Relaxed surfaces of Au2ThCl2Br4 (P42/mnm)

Miller indices refer to the conventional cell with roughly a = 6.3 Å, c = 13.6 Å. A slab's termination, or an adsorbate's site, needn't be the most stable one. Unless it was free, the lattice is the bulk crystal's, which may come from another functional.

A (001) slab (4 Au, 8 Br, 4 Cl and 2 Th atoms), relaxed in r2SCAN+rVV10:
18
Lattice="6.0891 0 0 0 6.0891 0 0 0 27.822" pbc="T T F"
Br 4.788 1.301 7.845
Br 1.301 4.788 7.845
Au 3.045 3.045 7.897
Th 0 0 10.173
Cl 1.815 1.815 10.244
Cl 4.274 4.274 10.244
Br 4.811 1.278 12.515
Br 1.278 4.811 12.515
Au 3.045 3.045 12.6
Au 0 0 15.222
Br 1.766 1.766 15.307
Br 4.323 4.323 15.307
Cl 4.86 1.229 17.578
Th 3.045 3.045 17.649
Cl 1.229 4.86 17.578
Au 0 0 19.925
Br 1.743 1.743 19.977
Br 4.346 4.346 19.977
